Relaxed structures: Fm-3m LiF(100) on Immm LiC(101)

6 cells of LiF(100) on 3 of LiC(101), with [001] along [11-1]; the film is strained by +2.5% and −4.2% in the plane and +0.8% along its normal. The learned potential PET-MAD placed the film on the substrate, for up to three pairs of terminations. DFT then relaxed up to 6 Å on each side of the interface, with the rest of the substrate held and the rest of the film rigid, and the same atoms of each slab alone.

The interface (42 C, 54 F and 96 Li atoms), relaxed in r2SCAN+rVV10:
192
Lattice="4.012 0 0 0.6334 11.552 0 0 0 50.4" pbc="T T F"
Li 0.476 2.652 6.568
Li 3.362 6.503 6.568
Li 2.236 10.354 6.568
C 1.773 0.903 7.091
C 2.524 1.899 7.089
C 0.647 4.753 7.091
C 1.398 5.75 7.089
C 3.532 8.604 7.091
C 4.284 9.601 7.089
Li 3.847 0.128 7.803
Li 2.721 3.979 7.803
Li 1.595 7.83 7.803
Li 2.004 1.503 9.353
Li 0.877 5.354 9.353
Li 3.763 9.205 9.353
C 0.087 0.717 10.077
C 2.222 3.572 10.077
C 2.973 4.568 10.077
C 1.096 7.423 10.077
C 1.846 8.419 10.077
C 3.982 11.273 10.077
Li 0.311 2.777 10.787
Li 3.196 6.628 10.787
Li 2.07 10.478 10.787
Li 3.601 0.308 12.328
Li 2.475 4.159 12.328
Li 1.349 8.009 12.328
C 3.822 2.367 13.039
C 0.561 3.369 13.039
C 2.696 6.217 13.039
C 3.447 7.219 13.039
C 1.57 10.068 13.039
C 2.321 11.07 13.039
Li 1.908 1.577 13.75
Li 0.782 5.427 13.75
Li 3.668 9.278 13.75
Li 4.074 2.96 15.3
Li 2.948 6.811 15.3
Li 1.822 10.662 15.3
C 1.409 1.168 16.011
C 2.16 2.17 16.011
C 0.283 5.019 16.011
C 1.034 6.021 16.011
C 3.169 8.87 16.011
C 3.92 9.872 16.011
Li 3.507 0.378 16.722
Li 2.381 4.229 16.722
Li 1.255 8.08 16.722
Li 1.661 1.762 18.273
Li 0.534 5.613 18.273
Li 3.42 9.463 18.273
C 3.759 0.972 18.984
C 1.882 3.821 18.984
C 2.633 4.823 18.984
C 0.756 7.672 18.984
C 1.506 8.673 18.984
C 3.641 11.522 18.984
Li 3.98 3.031 19.695
Li 2.854 6.881 19.695
Li 1.727 10.732 19.695
Li 3.247 0.529 21.25
Li 2.108 4.391 21.247
Li 1.004 8.221 21.251
C 3.448 2.593 21.96
C 4.203 3.59 21.958
C 2.344 6.43 21.973
C 3.104 7.422 21.957
C 1.231 10.276 21.963
C 1.975 11.281 21.961
Li 1.522 1.8 22.644
Li 0.434 5.641 22.7
Li 3.338 9.462 22.678
Li 3.655 3.189 24.22
Li 1.503 10.779 24.224
Li 2.601 6.958 24.251
C 1.003 1.355 24.894
C 1.748 2.357 24.925
C 3.595 10.034 24.927
C 3.881 5.201 24.998
C 0.662 6.168 24.976
C 2.887 9.006 24.962
Li 3.081 0.594 25.24
Li 1.865 4.397 25.629
Li 0.99 8.225 25.663
Li 1.206 2.175 27.549
F 1.373 4.189 27.596
F 1.4 8.06 27.621
F 3.221 2.216 27.8
Li 1.332 6.125 27.793
F 1.081 0.3 27.902
Li 3.368 4.18 27.852
F 3.352 6.128 27.912
Li 3.408 8.05 27.885
Li 1.603 9.989 27.909
Li 3.085 0.296 28.036
F 3.595 9.957 27.993
F 1.196 2.268 29.848
Li 3.2 2.254 29.803
Li 1.307 4.155 29.841
F 3.307 4.168 29.811
F 1.369 6.094 29.821
Li 3.375 6.091 29.831
Li 1.079 0.348 29.872
F 3.084 0.332 29.919
Li 1.457 8.013 29.905
F 3.468 8.012 29.867
F 1.586 9.923 29.893
Li 3.596 9.941 29.9
Li 1.183 2.247 31.843
F 1.287 4.175 31.847
F 1.073 0.32 31.872
Li 3.079 0.33 31.875
F 3.189 2.255 31.863
Li 3.293 4.162 31.854
Li 1.379 6.082 31.857
F 3.385 6.085 31.852
F 1.479 8.005 31.866
Li 3.484 8.009 31.872
Li 1.593 9.948 31.872
F 3.598 9.936 31.878
Li 1.068 0.316 33.863
F 3.074 0.316 33.863
F 1.174 2.241 33.863
Li 3.18 2.241 33.863
Li 1.279 4.167 33.863
F 3.285 4.167 33.863
F 1.385 6.092 33.863
Li 3.391 6.092 33.863
Li 1.49 8.018 33.863
F 3.496 8.018 33.863
F 1.596 9.943 33.863
Li 3.602 9.943 33.863
F 1.068 0.316 35.861
Li 3.074 0.316 35.861
Li 1.174 2.241 35.861
F 3.18 2.241 35.861
F 1.279 4.167 35.861
Li 3.285 4.167 35.861
Li 1.385 6.092 35.861
F 3.391 6.092 35.861
F 1.49 8.018 35.861
Li 3.496 8.018 35.861
Li 1.596 9.943 35.861
F 3.602 9.943 35.861
Li 1.068 0.316 37.859
F 3.074 0.316 37.859
F 1.174 2.241 37.859
Li 3.18 2.241 37.859
Li 1.279 4.167 37.859
F 3.285 4.167 37.859
F 1.385 6.092 37.859
Li 3.391 6.092 37.859
Li 1.49 8.018 37.859
F 3.496 8.018 37.859
F 1.596 9.943 37.859
Li 3.602 9.943 37.859
F 1.068 0.316 39.858
Li 3.074 0.316 39.858
Li 1.174 2.241 39.858
F 3.18 2.241 39.858
F 1.279 4.167 39.858
Li 3.285 4.167 39.858
Li 1.385 6.092 39.858
F 3.391 6.092 39.858
F 1.49 8.018 39.858
Li 3.496 8.018 39.858
Li 1.596 9.943 39.858
F 3.602 9.943 39.858
Li 1.075 0.315 41.866
F 3.075 0.316 41.858
F 1.175 2.241 41.858
Li 3.186 2.241 41.866
Li 1.286 4.166 41.866
F 3.286 4.167 41.858
F 1.386 6.092 41.858
Li 3.397 6.092 41.866
Li 1.497 8.017 41.866
F 3.497 8.017 41.858
F 1.597 9.943 41.858
Li 3.609 9.942 41.866
Li 3.078 0.314 43.81
Li 1.177 2.239 43.81
Li 3.289 4.164 43.81
Li 1.388 6.09 43.81
Li 3.5 8.015 43.81
Li 1.599 9.94 43.81
F 1.07 0.317 43.893
F 3.182 2.242 43.893
F 1.281 4.168 43.893
F 3.393 6.093 43.893
F 1.492 8.018 43.893
F 3.604 9.944 43.893

The strained slab of Fm-3m LiF(100) alone (54 F and 54 Li atoms), relaxed in r2SCAN+rVV10:
108
Lattice="4.012 0 0 0.6334 11.552 0 0 0 30.24" pbc="T T F"
F 1.095 0.053 7.102
F 3.207 1.979 7.102
F 1.306 3.904 7.102
F 3.418 5.829 7.102
F 1.517 7.755 7.102
F 3.629 9.68 7.102
Li 3.102 0.052 7.161
Li 1.202 1.977 7.161
Li 3.313 3.903 7.161
Li 1.413 5.828 7.161
Li 3.524 7.753 7.161
Li 1.624 9.679 7.161
Li 1.094 0.053 9.114
F 3.101 0.053 9.127
F 1.201 1.979 9.127
Li 3.206 1.978 9.114
Li 1.306 3.903 9.114
F 3.312 3.904 9.127
F 1.412 5.829 9.127
Li 3.417 5.829 9.114
Li 1.517 7.754 9.114
F 3.523 7.755 9.127
F 1.623 9.68 9.127
Li 3.628 9.679 9.114
F 1.094 0.054 11.121
Li 3.1 0.053 11.123
Li 1.199 1.978 11.123
F 3.206 1.979 11.121
F 1.305 3.905 11.121
Li 3.311 3.904 11.123
Li 1.411 5.829 11.123
F 3.417 5.83 11.121
F 1.517 7.755 11.121
Li 3.522 7.755 11.123
Li 1.622 9.68 11.123
F 3.628 9.681 11.121
Li 1.093 0.054 13.123
F 3.099 0.054 13.123
F 1.199 1.98 13.123
Li 3.205 1.98 13.123
Li 1.304 3.905 13.123
F 3.311 3.905 13.123
F 1.41 5.83 13.123
Li 3.416 5.83 13.123
Li 1.516 7.756 13.123
F 3.522 7.756 13.123
F 1.621 9.681 13.123
Li 3.627 9.681 13.123
F 1.093 0.054 15.121
Li 3.099 0.054 15.121
Li 1.199 1.98 15.121
F 3.205 1.98 15.121
F 1.304 3.905 15.121
Li 3.311 3.905 15.121
Li 1.41 5.83 15.121
F 3.416 5.83 15.121
F 1.516 7.756 15.121
Li 3.522 7.756 15.121
Li 1.621 9.681 15.121
F 3.627 9.681 15.121
Li 1.093 0.054 17.12
F 3.099 0.054 17.12
F 1.199 1.98 17.12
Li 3.205 1.98 17.12
Li 1.304 3.905 17.12
F 3.311 3.905 17.12
F 1.41 5.83 17.12
Li 3.416 5.83 17.12
Li 1.516 7.756 17.12
F 3.522 7.756 17.12
F 1.621 9.681 17.12
Li 3.627 9.681 17.12
F 1.093 0.054 19.118
Li 3.099 0.054 19.118
Li 1.199 1.98 19.118
F 3.205 1.98 19.118
F 1.304 3.905 19.118
Li 3.311 3.905 19.118
Li 1.41 5.83 19.118
F 3.416 5.83 19.118
F 1.516 7.756 19.118
Li 3.522 7.756 19.118
Li 1.621 9.681 19.118
F 3.627 9.681 19.118
Li 1.1 0.054 21.126
F 3.1 0.054 21.118
F 1.2 1.98 21.118
Li 3.212 1.979 21.126
Li 1.311 3.904 21.126
F 3.311 3.905 21.118
F 1.411 5.83 21.118
Li 3.423 5.83 21.126
Li 1.522 7.755 21.126
F 3.523 7.756 21.118
F 1.622 9.681 21.118
Li 3.634 9.68 21.126
Li 3.103 0.052 23.07
Li 1.202 1.977 23.07
Li 3.314 3.902 23.07
Li 1.414 5.828 23.07
Li 3.525 7.753 23.07
Li 1.625 9.678 23.07
F 1.095 0.055 23.153
F 3.207 1.98 23.153
F 1.307 3.906 23.153
F 3.418 5.831 23.153
F 1.518 7.756 23.153
F 3.629 9.682 23.153
